Relaxed structures: amorphous Sn71Ga18W11 oxide

A learned potential made each cell by melting and quenching, and DFT then relaxed it at 0 K.

A cell of the glass, with its volume free (Ga6O66Sn24W3), relaxed in r2SCAN+rVV10:
99
Lattice="10.6622 0 0 0 10.6622 0 0 0 10.6622" pbc="T T T"
O 6.485 9.762 0.154
Sn 7.573 0.87 0.253
Sn 9.473 3.722 0.25
O 4.609 4.016 0.291
Sn 7.867 8.32 0.281
O 9.218 1.854 0.62
O 0.309 5.043 0.604
O 1.009 8.308 0.632
Sn 0.436 10.327 0.615
Sn 2.832 1.805 1.032
O 9.203 6.923 0.959
O 9.058 9.969 1.091
O 4.653 0.974 1.159
O 7.764 4.079 1.413
O 0.876 1.548 1.515
O 5.664 6.025 1.542
O 4.127 8.681 1.589
O 2.813 6.155 1.689
O 2.689 3.544 2.035
Ga 4.217 4.826 2.014
O 7.084 0.857 2.241
Sn 2.313 8.101 2.203
O 7.335 8.374 2.317
Sn 1.343 4.999 2.393
O 1.1 9.823 2.486
O 5.302 3.392 2.73
Sn 9.342 6.696 2.985
Sn 5.251 1.324 3.089
O 10.125 4.716 3.122
Sn 8.328 10.123 3.116
O 2.966 0.927 3.207
O 0.773 6.995 3.186
Sn 5.976 7.169 3.191
Sn 7.188 3.8 3.349
Sn 0.836 0.942 3.53
O 7.555 5.808 3.521
O 9.546 0.941 3.682
O 9.501 8.585 3.748
O 4.66 5.848 3.88
O 3.203 8.181 4.041
O 5.142 10.291 4.128
O 2.185 4.833 4.276
O 6.47 2.203 4.493
O 0.895 2.708 4.656
O 8.568 3.363 4.765
Sn 3.266 10.155 4.839
O 6.592 7.873 4.966
O 1.232 10.159 5.026
O 7.653 10.303 4.973
Sn 10.207 4.416 5.156
O 9.601 6.458 5.186
Sn 0.242 8.32 5.191
Sn 3.265 6.321 5.251
O 3.362 1.668 5.508
Sn 7.974 1.537 5.728
W 2.465 3.17 5.767
Ga 6.082 9.549 5.849
O 3.733 4.377 6.119
O 1.787 7.513 6.104
Ga 8.05 7.432 6.207
O 1.145 4.766 6.384
O 4.239 9.378 6.367
O 6.244 0.601 6.75
O 9.558 0.893 6.726
O 9.545 8.619 6.668
O 4.099 6.886 7.004
O 9.654 3.974 7.056
O 7.326 5.962 7.11
O 7.236 2.751 7.294
O 1.707 2.617 7.394
O 6.875 8.536 7.363
O 2.202 10.356 7.573
Ga 7.967 4.361 7.739
Sn 2.896 8.489 7.746
O 4.615 2.73 7.99
Sn 9.381 10.138 8.095
W 0.662 4.348 8.213
Sn 5.763 7.032 8.193
W 5.919 1.557 8.311
O 10.273 5.742 8.715
O 1.374 7.767 8.719
Ga 1.913 0.991 8.773
O 2.275 4.875 8.837
O 7.807 0.392 8.94
O 5.359 5.154 8.854
O 4.836 0.308 9.045
Ga 3.857 3.939 9.247
O 4.349 8.288 9.201
O 0.02 3.091 9.331
O 0.169 0.241 9.355
O 9.294 8.53 9.471
O 8.113 4.464 9.596
O 2.708 2.384 9.789
O 6.479 2.288 9.958
O 6.85 6.934 9.957
Sn 0.09 7.136 10.035
Sn 6.412 4.965 10.632
Sn 4.447 9.766 10.642
O 2.483 10.604 10.614

A cell of the glass, with its volume free (Ga6O69Sn24W4), relaxed in r2SCAN+rVV10:
103
Lattice="10.887 0 0 0 10.887 0 0 0 10.887" pbc="T T T"
Sn 3.622 5.814 0.385
Ga 6.455 8.344 0.533
O 6.562 1.881 0.618
O 0.006 5.95 0.584
O 7.837 9.64 0.619
Sn 3.547 9.521 0.746
O 10.099 10.815 0.678
O 2.772 7.58 0.901
O 8.205 5.019 0.959
Sn 0.71 7.879 1.097
Ga 0.933 0.526 1.152
Sn 4.666 2.155 1.245
Sn 8.276 2.873 1.32
O 1.552 9.673 1.273
O 3.142 0.61 1.412
O 10.433 3.421 1.41
O 2.206 4.895 1.617
O 6.919 7.365 2.074
O 9.89 8.394 2.203
Sn 8.91 10.184 2.21
O 4.636 5.637 2.28
O 4.899 8.979 2.268
Sn 0.268 5.026 2.409
O 8.853 1.39 2.506
O 3.557 2.931 2.72
Sn 7.723 5.674 2.818
O 1.056 1.317 2.904
O 0.983 6.926 2.869
O 5.076 0.952 2.963
O 7.264 3.643 3.012
O 9.59 5.928 3.422
Sn 5.294 7.235 3.395
Sn 3.024 1.053 3.511
Sn 3.15 4.792 3.462
O 7.46 9.894 3.596
Ga 5.658 10.232 3.653
Ga 10.464 7.684 3.85
O 10.064 10.403 3.897
O 3.312 7.018 4.032
Sn 10.275 1.492 4.089
O 1.18 4.458 4.133
O 2.865 9.913 4.055
O 9.629 3.462 4.221
O 6.627 6.101 4.391
O 5.076 8.621 4.887
Sn 7.697 3.013 4.976
O 9.159 8.251 5.013
O 1.031 8.218 5.125
W 2.777 8.434 5.137
O 8.462 1.203 5.218
O 3.939 4.528 5.221
Ga 8.567 10.172 5.21
O 5.632 0.146 5.4
O 3.095 1.647 5.364
O 0.25 2.083 5.848
Sn 10.75 4.184 5.837
O 6.069 3.061 5.999
O 9.946 6.104 6.281
Sn 4.75 1.677 6.409
O 10.237 10.575 6.424
O 7.532 9.183 6.478
O 8.729 3.785 6.615
O 3.058 7.024 6.642
W 8.781 7.45 6.68
O 3.302 9.402 6.711
Sn 5.562 9.494 6.727
Sn 3.189 5.013 6.952
O 1.317 4.5 7.1
O 7.291 6.578 7.181
W 0.111 0.865 7.513
O 1.92 0.94 7.809
O 5.137 0.257 7.897
O 3.911 2.95 7.873
O 1.112 8.344 8.014
O 9.38 8.244 8.103
O 4.767 5.271 8.162
O 5.088 8.202 8.162
O 10.279 2.413 8.272
W 2.77 8.175 8.37
Sn 8.338 3.45 8.556
O 6.593 2.369 8.707
Sn 6.115 6.634 8.852
O 7.817 10.708 8.969
O 10.661 10.747 8.97
Ga 5.362 3.748 9.119
O 9.771 4.852 9.24
Sn 2.654 2.123 9.277
O 7.004 4.82 9.305
O 2.838 6.634 9.347
Sn 6.146 0.563 9.678
O 1.851 3.916 9.655
O 2.941 9.459 9.668
Sn 9.232 9.752 9.946
O 7.631 7.498 10.002
O 4.314 1.474 10.19
O 8.963 2.591 10.342
Sn 0.035 3.388 10.284
O 10.262 8.09 10.43
Sn 9.166 6.3 10.483
O 1.169 1.657 10.604
O 5.243 6.935 10.687
O 4.498 3.969 10.819
O 5.39 9.846 10.752

A cell of the glass, with its volume free (Ga6O66Sn24W3), relaxed in r2SCAN+rVV10:
99
Lattice="10.7518 0 0 0 10.7518 0 0 0 10.7518" pbc="T T T"
O 1.445 6.595 0.034
Ga 7.996 2.395 0.11
O 6.28 3.326 0.088
O 6.334 8.965 0.112
O 10.742 1.439 0.189
O 9.537 6.426 0.427
Ga 0.06 10.245 0.644
O 3.605 5.036 0.845
Sn 5.054 7.625 0.759
O 2.021 10.369 0.863
O 9.076 3.594 1.122
Ga 0.28 3.084 1.177
Sn 7.459 10.094 1.173
W 0.352 6.665 1.422
O 2.131 2.703 1.497
O 6.289 6.104 1.505
O 7.441 1.277 1.601
O 10.644 8.476 1.609
Sn 3.223 0.974 1.721
O 0.321 4.941 1.963
O 4.5 2.375 2.445
Sn 3.207 4.074 2.522
O 10.312 10.698 2.457
O 2.158 6.801 2.565
O 4.591 8.231 2.562
O 7.911 8.941 2.7
O 6.925 3.594 2.866
O 5.654 10.553 2.859
O 10.665 2.607 2.956
Sn 6.287 1.737 3.337
Sn 8.925 3.548 3.296
O 2.473 0.568 3.496
Sn 6.392 5.484 3.479
O 8.398 5.587 3.499
Sn 9.712 9.044 3.527
O 10.604 7.056 3.569
O 4.455 5.037 3.699
Sn 0.614 0.966 3.857
O 1.868 4.675 3.99
W 5.498 9.008 4.03
O 8.256 1.771 4.248
W 1.837 6.851 4.34
O 6.155 7.286 4.424
O 1.698 8.662 4.499
O 10.166 10.505 4.992
O 5.379 1.631 5.091
O 9.805 4.237 5.117
Sn 9.451 6.204 5.132
O 6.837 9.635 5.104
O 4.162 9.282 5.155
O 9.026 8.156 5.26
O 6.237 4.526 5.381
O 3.291 6.638 5.365
O 0.267 2.088 5.505
Sn 1.028 3.974 5.725
Ga 4.389 5.036 5.702
O 0.712 6.075 5.777
O 2.405 0.796 6.1
Sn 9.209 1.284 6.075
O 3.12 3.683 6.119
Sn 2.387 9.625 6.201
Sn 7.517 8.42 6.63
O 8.098 6.319 6.663
Sn 6.293 1.672 6.785
O 8.012 2.829 6.753
O 0.745 8.735 6.839
O 7.637 0.165 7.041
O 5.174 5.835 7.235
Sn 6.967 4.768 7.286
Sn 2.952 2.139 7.473
O 1.119 3.258 7.66
O 5.943 8.475 7.754
O 4.672 1.057 7.928
O 3.275 9.146 7.923
O 9.915 0.777 7.98
O 5.84 3.258 8.002
O 8.798 8.851 8.181
Sn 4.377 7.377 8.329
O 2.713 6.218 8.397
O 10.416 6.157 8.432
Sn 10.67 8.094 8.439
Ga 8.426 10.641 8.845
O 1.968 0.974 8.876
Sn 0.219 2.087 9.068
O 3.49 3.229 9.241
O 7.618 5.291 9.247
O 9.161 3.079 9.34
O 7.135 1.112 9.654
Sn 5.212 2.098 9.651
Sn 2.725 10.02 9.736
Sn 9.569 4.998 9.793
O 0.735 9.318 9.755
Sn 2.575 4.967 9.891
O 5.152 6.324 9.935
O 0.735 3.991 10.181
O 3.703 8.345 10.226
Ga 6.362 5.144 10.646
O 9.003 10.174 10.627
O 4.229 0.67 10.714

A cell of the glass, with its volume free (Ga6O67Sn23W4), relaxed in r2SCAN+rVV10:
100
Lattice="10.8774 0 0 0 10.8774 0 0 0 10.8774" pbc="T T T"
Sn 6.196 2.025 0.229
O 2.799 2.991 0.425
O 2.172 7.328 0.457
Sn 0.804 3.695 0.582
O 4.678 0.731 0.747
O 0.646 1.618 0.681
Ga 9.185 6.064 0.856
O 4.765 8.843 1.056
O 7.355 9.45 1.115
O 2.504 9.915 1.17
Sn 2.616 1.086 1.382
O 10.421 7.405 1.541
Sn 6.35 7.679 1.534
O 5.381 3.318 1.58
O 10.381 4.831 1.611
O 7.571 6.17 1.582
Sn 4.112 4.799 1.706
Sn 3.153 8.219 2.105
O 6.869 1.483 2.228
O 2.116 4.665 2.15
O 4.629 6.649 2.235
O 9.285 10.562 2.387
O 1.099 0.287 2.881
Ga 0.285 6.169 2.901
Sn 7.18 10.499 2.936
O 3.166 2.061 3.057
O 1.879 7.139 3.269
Sn 5.245 2.225 3.365
O 6.608 8.571 3.418
W 10.387 0.38 3.622
O 5.278 0.182 3.814
O 4.387 4.16 3.755
O 10.2 2.157 3.855
O 3.67 8.815 3.996
Sn 2.39 3.888 4.058
O 0.482 4.662 4.11
O 10.071 7.115 4.204
O 8.219 0.354 4.532
O 7.397 6.154 5.014
Sn 2.809 7.327 5.112
O 10.62 10.211 5.126
O 6.031 2.353 5.233
O 2.639 0.422 5.301
Sn 6.455 7.815 5.335
O 8.56 3.832 5.436
Sn 4.3 10.218 5.411
O 1.566 2.629 5.468
Sn 10.549 3.533 5.544
O 2.678 5.339 5.463
O 4.716 6.75 5.603
O 8.352 8.751 5.631
Sn 7.908 1.919 5.652
W 9.903 7.904 5.794
O 0.991 7.758 5.953
O 5.86 9.431 6.316
O 9.813 1.779 6.411
Ga 4.307 5.073 6.439
O 3.833 3.113 6.514
O 3.197 8.813 6.592
W 2.641 1.639 6.728
Sn 7.698 5.261 6.723
O 9.466 6.557 6.912
Ga 10.38 0.136 6.989
O 4.306 0.828 7.104
O 5.945 4.382 7.074
O 0.474 4.482 7.06
Ga 5.531 2.485 7.388
O 10.356 9.17 7.408
O 1.362 0.193 7.516
O 6.656 7.167 7.508
O 7.33 1.897 7.598
Sn 1.513 8.873 7.612
O 8.738 4.397 8.19
O 3.52 5.237 8.161
O 2.062 2.415 8.348
Sn 10.639 5.191 8.696
O 1.203 7.085 8.696
O 9.963 0.918 8.787
W 6.302 8.4 8.846
O 7.952 9.08 9.081
O 5.017 2.542 9.247
Sn 8.614 2.528 9.203
O 4.067 8.204 9.204
O 5.6 10.102 9.232
Sn 3.34 3.599 9.431
Sn 3.004 6.552 9.616
O 1.506 9.39 9.559
Sn 0.702 0.418 9.836
O 10.305 3.507 9.935
O 1.55 4.877 9.928
O 9.861 6.547 10.017
O 2.684 0.658 10.099
O 7.773 0.918 10.343
O 6.334 7.365 10.273
Sn 3.985 9.994 10.427
O 7.402 3.454 10.458
O 4.151 5.208 10.629
Ga 8.41 10.115 10.616
Sn 0.343 8.034 10.659
O 10.239 9.832 10.714
